Relaxed point defects in MgZn7Se8 (F-43m)

Each is one defect in a periodic cell, named by the atoms that it adds and removes. Nearby atoms may have rearranged, and its site needn't be the most stable one. Unless it was free, the lattice is the bulk crystal's, which may come from another functional.

Si in place of one Zn atom (Mg8Se64SiZn55, charge +1, atomic moments summing to 0.7 μB), relaxed in r2SCAN:
128
Lattice="-11.4021 0 11.4021 0 11.4021 11.4021 -11.4021 11.4021 0" pbc="T T T"
Si -0.035 2.815 2.833
Zn -8.553 5.702 2.854
Zn -2.886 5.747 2.891
Zn -5.703 8.554 2.862
Zn -8.511 11.359 2.9
Se -4.286 4.276 4.278
Se -7.125 7.121 4.277
Se -9.968 9.954 4.287
Se -12.852 12.794 4.339
Zn -8.552 2.856 5.699
Zn -5.708 5.715 5.714
Mg -0.02 5.701 5.705
Zn -8.528 8.534 5.723
Zn -2.863 8.561 5.72
Mg -5.689 11.389 5.715
Zn -8.528 14.202 5.733
Zn -2.894 2.892 5.752
Zn -11.357 11.354 5.753
Se -7.126 4.276 7.124
Se -4.276 7.124 7.135
Se -12.83 9.965 7.137
Se -9.942 7.155 7.157
Se -7.146 9.932 7.169
Se -9.969 12.816 7.153
Se -15.658 12.858 7.168
Se -12.857 15.649 7.176
Zn -8.535 5.717 8.539
Zn -11.386 8.552 8.549
Zn -0.009 8.551 8.549
Zn -5.704 14.243 8.546
Zn -5.702 2.866 8.552
Zn -2.857 5.715 8.563
Zn -5.696 8.543 8.561
Zn -14.251 11.412 8.554
Zn -8.524 11.382 8.57
Zn -2.86 11.394 8.554
Zn -11.402 14.255 8.573
Zn -8.562 17.11 8.555
Se -7.152 7.153 9.948
Se -9.939 9.943 9.945
Se -12.859 12.859 9.948
Se -15.642 15.646 9.944
Se -9.976 4.282 9.955
Se -12.832 7.134 9.968
Se -15.681 9.979 9.975
Se -4.275 9.968 9.979
Se -18.531 12.828 9.974
Se -7.122 12.826 9.981
Se -9.975 15.678 9.982
Se -12.827 18.531 9.98
Zn -8.51 2.908 11.355
Zn -11.36 5.75 11.358
Zn -14.255 8.561 11.404
Zn -8.529 8.567 11.387
Zn -2.854 8.55 11.397
Zn -17.102 11.411 11.403
Mg -11.4 11.399 11.406
Zn -5.701 11.394 11.39
Mg -0.007 11.392 11.396
Zn -2.867 14.227 11.381
Zn -14.25 14.261 11.4
Zn -8.553 14.251 11.405
Mg -17.091 17.104 11.402
Zn -11.406 17.107 11.403
Mg -5.706 17.1 11.399
Zn -8.558 19.951 11.398
Se -12.831 4.323 12.811
Se -9.974 7.151 12.821
Se -18.53 9.972 12.826
Se -7.122 9.981 12.826
Se -15.672 12.826 12.829
Se -4.276 12.827 12.831
Se -12.827 15.678 12.829
Se -9.976 18.526 12.829
Se -15.653 7.163 12.858
Se -12.864 9.943 12.864
Se -21.31 12.881 12.872
Se -9.944 12.861 12.861
Se -18.545 15.641 12.867
Se -7.163 15.644 12.861
Se -15.641 18.562 12.858
Se -12.856 21.342 12.863
Zn -8.528 5.735 14.197
Zn -5.704 8.548 14.236
Zn -8.551 11.408 14.248
Zn -2.882 11.37 14.231
Zn -14.25 17.109 14.248
Zn -11.41 8.569 14.262
Zn -14.254 11.402 14.261
Zn -17.078 14.248 14.261
Zn -11.402 14.255 14.251
Zn -5.717 14.253 14.253
Zn -11.403 19.94 14.253
Se -15.645 9.939 15.65
Se -7.162 12.86 15.645
Se -21.373 15.592 15.587
Se -9.943 15.642 15.643
Se -12.858 18.558 15.646
Se -15.654 21.335 15.644
Se -12.863 7.172 15.658
Se -9.977 9.981 15.679
Se -12.829 12.827 15.68
Se -18.548 12.856 15.652
Se -15.671 15.678 15.681
Se -18.542 18.522 15.674
Zn -8.562 8.557 17.104
Zn -11.41 11.404 17.106
Mg -5.708 11.399 17.102
Zn -14.254 14.248 17.107
Zn -17.103 17.104 17.096
Mg -11.401 17.096 17.103
Zn -14.25 19.952 17.097
Se -12.832 9.977 18.536
Se -9.978 12.827 18.527
Se -18.541 15.677 18.522
Se -15.682 18.528 18.524
Se -15.643 12.856 18.567
Se -12.863 15.641 18.563
Se -21.354 18.553 18.553
Se -18.569 21.343 18.561
Zn -8.559 11.404 19.95
Zn -11.411 14.246 19.942
Zn -14.253 17.104 19.946
Zn -17.108 19.956 19.953
Se -12.858 12.854 21.347
Se -15.645 15.64 21.343
Se -18.565 18.561 21.344
Se -21.349 21.345 21.346

Si in place of one Zn atom (Mg4Se32SiZn27, charge +2), relaxed in HSE06:
64
Lattice="0 11.4021 0 -11.4021 0 0 0 0 11.4021" pbc="T T T"
Se -4.297 1.42 1.423
Se -9.988 7.133 1.419
Se -1.457 9.929 1.444
Se -7.152 9.985 1.42
Se -10.048 1.536 1.533
Se -7.161 4.235 1.45
Se -1.347 4.182 1.503
Se -4.238 7.131 1.451
Zn -5.708 2.846 2.844
Si -0.021 2.841 2.841
Zn -8.534 5.729 2.779
Zn -5.709 8.542 2.845
Zn -0.013 8.545 2.843
Zn -2.889 11.359 2.774
Zn -2.892 5.726 2.916
Zn -8.534 11.353 2.911
Se -10.049 4.148 4.147
Se -7.165 1.457 4.228
Se -1.348 1.505 4.18
Se -1.46 7.163 4.237
Se -4.236 9.955 4.235
Se -4.295 4.264 4.267
Se -7.153 7.103 4.265
Se -9.991 9.956 4.268
Zn -8.533 2.774 5.736
Zn -2.89 2.91 5.731
Zn -5.714 5.7 5.704
Mg -0.053 5.713 5.707
Zn -8.553 8.541 5.708
Zn -2.867 8.544 5.705
Zn -11.35 11.36 5.729
Mg -5.708 11.391 5.694
Se -9.992 1.419 7.133
Se -4.24 1.449 7.133
Se -7.153 4.266 7.103
Se -9.959 7.135 7.135
Se -4.285 7.119 7.12
Se -7.162 9.943 7.146
Se -1.434 9.983 7.106
Se -1.457 4.241 7.158
Zn -5.709 2.845 8.548
Zn -0.012 2.847 8.547
Zn -8.553 5.705 8.543
Zn -2.865 5.7 8.548
Zn -5.712 8.545 8.546
Zn -0.006 8.542 8.548
Zn -8.553 11.382 8.548
Zn -2.868 11.385 8.545
Se -1.459 1.448 9.924
Se -7.164 7.15 9.939
Se -7.153 1.421 9.984
Se -4.234 4.234 9.957
Se -9.987 4.268 9.956
Se -1.432 7.103 9.986
Se -9.955 9.952 9.951
Se -4.285 9.97 9.971
Zn -2.89 2.767 11.365
Zn -8.534 2.906 11.36
Zn -11.348 5.723 11.366
Mg -5.706 5.701 11.385
Zn -8.553 8.547 11.386
Zn -2.866 8.541 11.39
Zn -5.716 11.386 11.39
Mg -0.052 11.377 11.372

Si in place of one Zn atom (Mg4Se32SiZn27, charge +1, atomic moments summing to 0.6 μB), relaxed in HSE06:
64
Lattice="0 11.4021 0 -11.4021 0 0 0 0 11.4021" pbc="T T T"
Se -4.295 1.418 1.416
Se -1.519 4.304 1.38
Se -9.994 7.113 1.421
Se -4.271 7.161 1.439
Se -1.458 9.931 1.446
Se -7.141 9.967 1.415
Se -9.963 1.433 1.497
Se -7.168 4.231 1.454
Zn -5.711 2.839 2.848
Si -11.398 2.884 2.798
Zn -8.548 5.708 2.822
Zn -5.713 8.55 2.845
Zn -0.015 8.535 2.846
Zn -2.87 11.38 2.801
Zn -2.911 5.732 2.865
Zn -8.528 11.344 2.89
Se -7.161 1.443 4.24
Se -1.362 1.47 4.214
Se -9.961 4.184 4.248
Se -1.468 7.144 4.236
Se -4.236 9.951 4.234
Se -4.294 4.268 4.267
Se -7.143 7.113 4.268
Se -9.988 9.95 4.272
Zn -8.526 2.795 5.743
Zn -2.871 2.883 5.709
Zn -5.714 5.697 5.703
Mg -0.029 5.706 5.709
Zn -8.555 8.537 5.708
Zn -2.862 8.541 5.699
Zn -11.37 11.371 5.717
Mg -5.701 11.385 5.698
Se -9.988 1.413 7.136
Se -4.239 1.448 7.134
Se -7.142 4.271 7.12
Se -9.955 7.141 7.147
Se -4.287 7.123 7.116
Se -7.162 9.939 7.148
Se -1.436 9.98 7.107
Se -1.459 4.238 7.156
Zn -5.714 2.842 8.537
Zn -2.866 5.701 8.543
Zn -5.713 8.542 8.547
Zn -0.007 8.548 8.54
Zn -2.862 11.391 8.546
Zn -0.014 2.841 8.552
Zn -8.563 5.694 8.552
Zn -8.554 11.381 8.552
Se -1.467 1.449 9.941
Se -4.269 4.244 9.923
Se -7.171 7.149 9.937
Se -9.953 9.938 9.945
Se -7.142 1.418 9.974
Se -9.994 4.264 9.975
Se -1.439 7.129 9.96
Se -4.286 9.972 9.964
Zn -2.91 2.82 11.356
Zn -8.548 2.864 11.381
Mg -5.717 5.696 11.388
Zn -0.007 5.714 11.374
Zn -8.562 8.535 11.394
Zn -2.868 8.546 11.389
Zn -5.714 11.385 11.392
Mg -0.031 11.374 11.376

Si in place of one Zn atom (Mg4Se32SiZn27), relaxed in HSE06:
64
Lattice="0 11.4021 0 -11.4021 0 0 0 0 11.4021" pbc="T T T"
Zn -5.708 0 0.004
Mg -0.013 0.024 0.015
Zn -8.533 2.9 0.001
Zn -11.353 5.718 0.003
Mg -5.7 5.714 0.009
Zn -2.848 8.545 0.004
Zn -8.563 8.556 0.011
Se -4.289 1.433 1.43
Se -9.949 7.119 1.45
Se -7.132 9.988 1.435
Se -9.914 1.5 1.52
Se -7.15 4.274 1.471
Se -1.419 4.282 1.454
Se -4.231 7.154 1.471
Se -1.446 9.92 1.466
Si -0.86 1.972 1.963
Zn -5.722 2.848 2.849
Zn -8.589 5.65 2.947
Zn -2.858 5.727 2.918
Zn -11.401 8.526 2.852
Zn -5.71 8.547 2.857
Zn -8.52 11.394 2.916
Zn -2.868 11.375 2.856
Se -10.013 4.147 4.156
Se -7.146 1.474 4.279
Se -1.384 1.472 4.268
Se -4.29 4.283 4.281
Se -7.121 7.135 4.286
Se -1.428 7.151 4.283
Se -4.249 9.937 4.257
Se -9.971 9.964 4.28
Mg -11.291 5.651 5.646
Mg -5.695 0.007 5.71
Zn -8.591 2.94 5.66
Zn -2.855 2.915 5.722
Zn -5.709 5.716 5.721
Zn -8.539 8.548 5.721
Zn -2.842 8.548 5.71
Zn -11.343 11.398 5.723
Se -9.949 1.447 7.124
Se -4.229 1.471 7.148
Se -7.125 4.287 7.135
Se -1.425 4.284 7.144
Se -4.268 7.139 7.138
Se -1.416 9.991 7.116
Se -9.943 7.162 7.166
Se -7.15 9.96 7.169
Zn -2.85 0 8.544
Zn -5.712 2.855 8.549
Zn -0.001 2.852 8.529
Zn -2.84 5.705 8.547
Zn -8.558 0.005 8.559
Zn -8.543 5.714 8.557
Zn -11.398 8.554 8.557
Zn -5.701 8.557 8.56
Se -1.458 1.47 9.915
Se -4.256 4.262 9.933
Se -7.133 1.433 9.988
Se -9.976 4.277 9.97
Se -1.418 7.119 9.988
Se -7.155 7.172 9.96
Se -9.958 9.961 9.96
Se -4.267 9.984 9.981
Zn -2.882 2.855 11.371

Ti in place of one Mg atom (Mg3Se32TiZn28, charge +2), loosely relaxed in r2SCAN:
64
Lattice="0 11.4021 0 -11.4021 0 0 0 0 11.4021" pbc="T T T"
Zn -2.896 2.895 0.073
Zn -8.505 8.503 0.072
Se -9.99 1.411 1.412
Se -4.294 1.429 1.426
Se -7.165 4.233 1.449
Se -1.427 4.296 1.426
Se -9.972 7.107 1.426
Se -7.106 9.974 1.427
Se -1.386 10.014 1.386
Se -4.222 7.178 1.453
Zn -2.893 0.075 2.894
Zn -5.714 2.868 2.866
Zn -0.074 2.895 2.896
Zn -8.535 5.682 2.863
Zn -2.87 5.71 2.868
Zn -11.326 8.508 2.894
Zn -5.692 8.528 2.866
Zn -8.507 11.33 2.896
Se -7.171 1.457 4.226
Se -9.943 4.227 4.228
Se -1.454 7.177 4.22
Se -4.222 9.944 4.22
Se -1.426 1.43 4.294
Se -4.275 4.277 4.274
Se -7.121 7.119 4.273
Se -9.968 9.972 4.293
Mg -5.694 0 5.693
Zn -8.538 2.86 5.695
Zn -2.868 2.868 5.714
Mg -11.398 5.707 5.694
Zn -5.699 5.696 5.698
Zn -8.529 8.53 5.711
Zn -2.867 8.529 5.689
Zn -11.398 11.4 5.703
Se -9.971 1.429 7.111
Se -7.119 4.276 7.115
Se -4.274 7.12 7.119
Se -1.428 9.973 7.104
Se -4.227 1.456 7.171
Se -1.45 4.233 7.165
Se -9.94 7.173 7.172
Se -7.166 9.947 7.167
Zn -8.509 0.06 8.508
Zn -11.339 2.893 8.507
Zn -5.698 2.86 8.533
Zn -8.532 5.698 8.53
Zn -2.865 5.683 8.532
Zn -5.71 8.529 8.53
Zn -0.073 8.503 8.505
Zn -2.896 11.329 8.507
Se -4.228 4.225 9.94
Se -7.174 7.173 9.939
Se -7.111 1.429 9.97
Se -1.413 1.411 9.99
Se -9.968 4.289 9.967
Se -1.427 7.107 9.971
Se -9.989 9.985 9.989
Se -4.293 9.972 9.969
Zn -8.507 2.894 11.337
Zn -2.893 8.509 11.328
Ti -11.389 0.015 11.389
Zn -11.397 5.694 11.397
Mg -5.694 5.707 11.396
Zn -5.704 11.401 11.397

Ti in place of one Mg atom (Mg3Se32TiZn28, atomic moments summing to 1.6 μB), loosely relaxed in r2SCAN:
64
Lattice="0 11.4021 0 -11.4021 0 0 0 0 11.4021" pbc="T T T"
Zn -2.864 2.861 -0.001
Zn 0 5.698 -0.001
Zn -8.537 8.534 -0.001
Zn -5.701 11.399 -0.001
Se -4.277 1.428 1.424
Se -1.424 4.278 1.423
Se -9.97 7.122 1.423
Se -7.121 9.975 1.423
Se -9.908 1.49 1.484
Se -7.15 4.249 1.462
Se -4.241 7.158 1.463
Se -1.481 9.917 1.48
Zn -2.862 0.003 2.86
Zn -5.7 2.849 2.852
Zn -0.001 2.861 2.863
Zn -8.549 5.697 2.852
Zn -2.852 5.695 2.851
Zn -11.394 8.536 2.861
Zn -5.703 8.546 2.851
Zn -8.537 11.397 2.863
Se -7.155 1.465 4.244
Se -9.936 4.246 4.246
Se -1.463 7.158 4.24
Se -4.243 9.938 4.242
Se -1.424 1.428 4.275
Se -4.274 4.276 4.273
Se -7.124 7.125 4.273
Se -9.972 9.975 4.276
Mg -5.697 0.001 5.697
Zn -8.55 2.849 5.704
Zn -2.852 2.849 5.698
Mg -11.401 5.705 5.697
Zn -5.699 5.699 5.699
Zn -8.549 8.546 5.698
Zn -2.852 8.546 5.702
Zn 0 11.399 5.699
Se -9.972 1.426 7.121
Se -1.463 4.248 7.149
Se -7.121 4.277 7.121
Se -4.273 7.125 7.123
Se -7.15 9.936 7.148
Se -1.424 9.974 7.12
Se -4.244 1.465 7.154
Se -9.933 7.154 7.154
Zn -5.705 2.848 8.548
Zn -11.398 2.866 8.531
Zn -8.549 5.693 8.548
Zn -2.852 5.697 8.548
Zn -5.701 8.546 8.547
Zn -0.001 8.533 8.536
Zn -8.532 11.401 8.531
Zn -2.864 11.396 8.536
Se -1.485 1.489 9.909
Se -4.247 4.246 9.934
Se -7.154 7.153 9.932
Se -9.912 9.916 9.911
Se -7.121 1.426 9.972
Se -9.973 4.278 9.972
Se -1.424 7.121 9.97
Se -4.278 9.975 9.97
Ti -11.395 0.007 11.395
Zn -8.531 2.867 11.397
Mg -5.697 5.705 11.401
Zn -2.863 8.535 11.392

Ti in place of one Mg atom (Mg3Se32TiZn28, charge +1, atomic moments summing to 0.9 μB), relaxed in r2SCAN:
64
Lattice="0 11.4021 0 -11.4021 0 0 0 0 11.4021" pbc="T T T"
Zn -2.874 2.86 0.034
Zn -8.543 8.527 0.033
Se -4.285 1.419 1.422
Se -1.429 4.276 1.426
Se -9.978 7.112 1.424
Se -7.123 9.969 1.425
Se -1.407 9.992 1.439
Se -9.971 1.432 1.467
Se -7.162 4.233 1.45
Se -4.226 7.172 1.455
Zn -2.869 0.032 2.869
Zn -5.711 2.848 2.857
Zn -0.037 2.871 2.884
Zn -8.545 5.683 2.857
Zn -2.863 5.7 2.861
Zn -11.369 8.53 2.867
Zn -5.698 8.535 2.859
Zn -8.529 11.363 2.878
Se -7.161 1.452 4.237
Se -9.94 4.233 4.242
Se -1.457 7.166 4.229
Se -4.233 9.941 4.228
Se -1.429 1.425 4.289
Se -4.277 4.269 4.27
Se -7.121 7.116 4.272
Se -9.966 9.965 4.285
Zn -8.541 2.845 5.699
Zn -2.864 2.851 5.708
Mg -11.4 5.707 5.693
Zn -5.701 5.688 5.697
Zn -8.536 8.532 5.707
Zn -2.866 8.532 5.691
Mg -5.693 11.397 5.693
Zn -0.001 11.386 5.701
Se -9.973 1.423 7.11
Se -7.121 4.27 7.122
Se -4.278 7.116 7.121
Se -1.432 9.965 7.113
Se -4.238 1.451 7.162
Se -1.455 4.239 7.153
Se -9.941 7.16 7.163
Se -7.156 9.944 7.156
Zn -8.527 0.027 8.52
Zn -5.704 2.84 8.54
Zn -11.371 2.871 8.519
Zn -8.542 5.692 8.538
Zn -2.858 5.684 8.541
Zn -5.707 8.537 8.539
Zn -0.034 8.523 8.529
Zn -2.872 11.365 8.528
Se -1.428 1.434 9.94
Se -4.236 4.225 9.937
Se -7.171 7.167 9.939
Se -9.97 9.971 9.941
Se -7.122 1.419 9.973
Se -9.97 4.274 9.968
Se -1.424 7.114 9.973
Se -4.277 9.969 9.971
Ti -11.382 0.02 11.386
Zn -8.534 2.861 11.372
Mg -5.694 5.706 11.396
Zn -0.002 5.684 11.399
Zn -2.855 8.536 11.371
Zn -5.706 11.385 11.398

Ti in place of one Mg atom (Mg3Se32TiZn28, charge +2), loosely relaxed in HSE06:
64
Lattice="0 11.4021 0 -11.4021 0 0 0 0 11.4021" pbc="T T T"
Zn -2.888 2.885 0.06
Zn -8.514 8.511 0.059
Se -10.005 1.394 1.398
Se -4.282 1.421 1.419
Se -7.166 4.233 1.447
Se -1.42 4.283 1.419
Se -9.978 7.117 1.419
Se -7.116 9.979 1.419
Se -1.371 10.028 1.37
Se -4.225 7.174 1.452
Zn -2.885 0.059 2.884
Zn -5.704 2.857 2.855
Zn -0.062 2.885 2.888
Zn -8.543 5.694 2.855
Zn -2.858 5.701 2.857
Zn -11.34 8.516 2.883
Zn -5.699 8.541 2.857
Zn -8.514 11.339 2.887
Se -7.169 1.455 4.227
Se -9.944 4.229 4.227
Se -1.453 7.174 4.224
Se -4.225 9.945 4.223
Se -1.42 1.421 4.281
Se -4.272 4.274 4.272
Se -7.125 7.126 4.272
Se -9.978 9.979 4.281
Mg -5.694 -0.001 5.693
Zn -8.545 2.853 5.7
Zn -2.856 2.857 5.704
Mg -11.398 5.704 5.694
Zn -5.701 5.698 5.7
Zn -8.542 8.542 5.703
Zn -2.858 8.541 5.697
Zn -11.401 11.4 5.701
Se -9.977 1.421 7.117
Se -7.124 4.274 7.123
Se -4.272 7.126 7.124
Se -1.42 9.979 7.115
Se -4.228 1.454 7.168
Se -1.448 4.233 7.165
Se -9.944 7.17 7.169
Se -7.166 9.95 7.165
Zn -8.516 0.051 8.515
Zn -11.347 2.883 8.515
Zn -5.701 2.853 8.544
Zn -8.544 5.698 8.543
Zn -2.856 5.694 8.542
Zn -5.704 8.542 8.541
Zn -0.061 8.51 8.513
Zn -2.888 11.339 8.514
Se -4.228 4.229 9.943
Se -7.17 7.17 9.943
Se -7.118 1.421 9.976
Se -1.398 1.394 10.005
Se -9.977 4.281 9.976
Se -1.42 7.117 9.977
Se -10.005 10 10.003
Se -4.282 9.979 9.977
Zn -8.516 2.883 11.345
Zn -2.883 8.516 11.34
Ti -11.387 0.013 11.386
Zn -11.401 5.697 11.4
Mg -5.694 5.704 11.397
Zn -5.702 11.4 11.4

Ti in place of one Mg atom (Mg3Se32TiZn28, charge +1, atomic moments summing to 0.9 μB), relaxed in HSE06:
64
Lattice="0 11.4021 0 -11.4021 0 0 0 0 11.4021" pbc="T T T"
Zn -2.864 2.855 0.025
Zn -8.541 8.531 0.026
Se -4.275 1.417 1.419
Se -7.162 4.233 1.446
Se -1.422 4.271 1.418
Se -9.978 7.12 1.419
Se -4.231 7.164 1.449
Se -7.124 9.973 1.418
Se -1.407 9.986 1.437
Se -9.976 1.419 1.459
Zn -5.701 2.848 2.849
Zn -8.548 5.695 2.849
Zn -2.865 0.02 2.866
Zn -0.032 2.864 2.875
Zn -2.855 5.694 2.851
Zn -11.375 8.53 2.866
Zn -5.703 8.541 2.851
Zn -8.531 11.364 2.874
Se -7.159 1.451 4.236
Se -9.945 4.236 4.235
Se -1.455 7.158 4.232
Se -4.236 9.939 4.231
Se -1.427 1.42 4.281
Se -4.275 4.271 4.27
Se -7.126 7.121 4.27
Se -9.975 9.969 4.281
Zn -8.548 2.849 5.699
Zn -2.855 2.85 5.702
Mg -11.4 5.7 5.693
Zn -5.702 5.695 5.7
Zn -8.546 8.541 5.703
Zn -2.857 8.539 5.698
Mg -5.694 11.396 5.693
Zn -0.001 11.396 5.7
Se -9.974 1.421 7.115
Se -7.125 4.271 7.126
Se -4.274 7.122 7.126
Se -1.425 9.97 7.116
Se -4.24 1.45 7.161
Se -1.451 4.24 7.156
Se -9.945 7.155 7.161
Se -7.156 9.944 7.156
Zn -8.531 0.02 8.526
Zn -5.704 2.847 8.55
Zn -11.376 2.865 8.526
Zn -8.55 5.692 8.55
Zn -2.853 5.695 8.547
Zn -5.702 8.543 8.548
Zn -0.03 8.523 8.528
Zn -2.872 11.365 8.529
Se -1.425 1.421 9.943
Se -4.233 4.229 9.945
Se -7.166 7.162 9.946
Se -9.976 9.969 9.943
Se -7.125 1.418 9.977
Se -9.977 4.27 9.977
Se -1.423 7.12 9.978
Se -4.276 9.973 9.978
Ti -11.386 0.01 11.387
Zn -8.54 2.856 11.378
Mg -5.696 5.699 11.396
Zn -0.001 5.694 11.401
Zn -2.859 8.537 11.377
Zn -5.702 11.396 11.401

Ti in place of one Mg atom (Mg3Se32TiZn28, atomic moments summing to 1.7 μB), relaxed in HSE06:
64
Lattice="0 11.4021 0 -11.4021 0 0 0 0 11.4021" pbc="T T T"
Zn -2.858 2.855 -0.001
Zn -8.544 8.541 -0.001
Se -4.274 1.426 1.423
Se -1.423 4.275 1.422
Se -9.973 7.125 1.423
Se -7.124 9.975 1.423
Se -9.926 1.473 1.471
Se -7.148 4.251 1.452
Se -4.245 7.154 1.455
Se -1.466 9.933 1.465
Zn -5.7 2.85 2.849
Zn -8.549 5.699 2.849
Zn 0 2.855 2.857
Zn -2.851 5.697 2.85
Zn -5.702 8.548 2.85
Zn 0.001 8.544 2.854
Zn -8.544 11.399 2.857
Zn -2.855 11.4 2.854
Se -7.15 1.457 4.246
Se -9.942 4.248 4.246
Se -1.456 7.154 4.244
Se -4.245 9.942 4.244
Se -1.424 1.426 4.273
Se -4.273 4.275 4.272
Se -7.124 7.126 4.272
Se -9.973 9.975 4.273
Mg -5.695 -0.001 5.694
Zn -8.55 2.849 5.702
Zn -2.85 2.85 5.699
Mg -11.399 5.703 5.694
Zn -5.7 5.699 5.7
Zn -8.549 8.549 5.699
Zn -2.851 8.548 5.701
Zn 0 11.399 5.7
Se -9.973 1.425 7.123
Se -4.247 1.457 7.149
Se -7.123 4.276 7.122
Se -1.453 4.251 7.147
Se -4.273 7.126 7.123
Se -9.942 7.152 7.149
Se -7.147 9.946 7.146
Se -1.423 9.975 7.122
Zn -5.702 2.849 8.549
Zn 0.001 2.857 8.541
Zn -8.55 5.696 8.549
Zn -2.85 5.699 8.548
Zn -5.7 8.549 8.548
Zn 0 8.541 8.543
Zn -8.542 11.4 8.541
Zn -2.858 11.399 8.543
Se -1.472 1.473 9.925
Se -4.247 4.248 9.941
Se -7.15 7.152 9.941
Se -9.925 9.926 9.924
Se -7.124 1.426 9.972
Se -9.973 4.275 9.972
Se -1.424 7.125 9.972
Se -4.274 9.975 9.972
Ti -11.393 0.005 11.392
Zn -8.542 2.857 11.4
Mg -5.695 5.703 11.398
Zn 0 5.699 11.401
Zn -2.855 8.544 11.4
Zn -5.7 11.399 11.401

Hf in place of one Mg atom (HfMg3Se32Zn28, charge +2), relaxed in r2SCAN:
64
Lattice="0 11.4021 0 -11.4021 0 0 0 0 11.4021" pbc="T T T"
Zn -2.923 2.896 0.064
Zn -8.506 8.481 0.064
Se -4.304 1.42 1.419
Se -7.165 4.238 1.444
Se -1.439 4.282 1.421
Se -9.983 7.099 1.419
Se -7.121 9.964 1.421
Se -1.435 9.968 1.433
Se -9.946 1.457 1.459
Se -4.233 7.171 1.459
Zn -2.911 0.068 2.895
Zn -5.725 2.859 2.857
Zn -0.081 2.899 2.904
Zn -8.546 5.678 2.857
Zn -2.875 5.697 2.864
Zn -11.335 8.493 2.895
Zn -5.707 8.528 2.864
Zn -8.504 11.323 2.904
Se -7.172 1.454 4.23
Se -9.951 4.231 4.229
Se -1.466 7.169 4.223
Se -4.234 9.937 4.223
Se -1.436 1.424 4.287
Se -4.287 4.27 4.271
Se -7.134 7.116 4.27
Se -9.979 9.967 4.287
Zn -8.557 2.847 5.686
Zn -2.875 2.861 5.707
Zn -5.718 5.686 5.693
Mg -0.003 5.708 5.69
Zn -8.542 8.528 5.707
Zn -2.875 8.528 5.692
Mg -5.695 11.401 5.69
Zn -0.019 11.385 5.696
Se -9.986 1.417 7.103
Se -7.138 4.266 7.112
Se -4.288 7.115 7.115
Se -1.439 9.965 7.11
Se -4.237 1.455 7.167
Se -1.463 4.241 7.154
Se -9.949 7.166 7.167
Se -7.162 9.94 7.153
Zn -8.504 0.053 8.483
Zn -11.35 2.899 8.483
Zn -5.714 2.853 8.53
Zn -8.551 5.69 8.529
Zn -2.874 5.687 8.533
Zn -5.716 8.529 8.533
Zn -0.087 8.485 8.5
Zn -2.919 11.316 8.501
Se -1.467 1.454 9.938
Se -4.245 4.229 9.931
Se -7.174 7.157 9.931
Se -9.949 9.935 9.938
Se -7.123 1.42 9.964
Se -9.984 4.28 9.964
Se -1.439 7.104 9.974
Se -4.3 9.965 9.974
Zn -8.502 2.901 11.33
Zn -2.901 8.502 11.338
Hf -11.386 0.017 11.38
Mg -5.695 5.708 11.393
Zn -0.015 5.683 11.394
Zn -5.72 11.389 11.394

Hf in place of one Mg atom (HfMg3Se32Zn28), relaxed in r2SCAN:
64
Lattice="0 11.4021 0 -11.4021 0 0 0 0 11.4021" pbc="T T T"
Zn -8.582 2.819 0.019
Zn -0.033 5.671 0.025
Zn -5.731 11.369 0.025
Zn -2.947 2.917 0.095
Mg -5.64 5.764 0.094
Zn -8.487 8.456 0.096
Se -10.053 1.349 1.36
Se -7.173 4.23 1.445
Se -4.119 7.284 1.357
Se -4.305 1.402 1.458
Se -1.455 4.277 1.466
Se -10.002 7.099 1.459
Se -7.126 9.948 1.466
Se -1.393 10.013 1.74
Zn -0.035 2.801 2.826
Zn -2.959 5.776 2.807
Zn -5.627 8.443 2.807
Zn -8.601 11.368 2.826
Zn -5.74 2.853 2.871
Zn -8.55 5.663 2.871
Zn -2.921 0.049 2.984
Zn -11.356 8.486 2.984
Se -7.209 1.437 4.217
Se -9.967 4.194 4.217
Se -1.434 1.452 4.324
Se -4.295 4.278 4.264
Se -7.126 7.107 4.264
Se -1.486 7.118 4.271
Se -4.286 9.916 4.272
Se -9.949 9.969 4.325
Mg -5.729 0.005 5.696
Zn -8.579 2.825 5.69
Zn -2.88 2.879 5.703
Mg -11.398 5.675 5.697
Zn -5.733 5.67 5.701
Zn -8.524 8.522 5.704
Zn -2.881 8.521 5.702
Zn -0.027 11.376 5.705
Se -9.995 1.408 7.141
Se -4.263 1.476 7.143
Se -7.158 4.245 7.124
Se -9.93 7.143 7.147
Se -4.307 7.096 7.13
Se -1.448 9.958 7.107
Se -1.472 4.235 7.153
Se -7.168 9.931 7.153
Zn -8.488 0.04 8.519
Zn -11.363 2.914 8.519
Zn -0.049 8.496 8.545
Zn -2.915 11.358 8.541
Zn -5.73 2.831 8.56
Zn -8.574 5.673 8.559
Zn -2.892 5.655 8.551
Zn -5.749 8.511 8.551
Se -1.521 1.566 9.925
Se -1.416 7.006 9.922
Se -9.835 9.885 9.927
Se -4.396 9.987 9.922
Se -7.137 1.424 10.004
Se -4.298 4.233 9.961
Se -9.978 4.265 10.004
Se -7.171 7.105 9.961
Zn -2.097 9.305 10.547
Hf -0.272 11.131 11.183
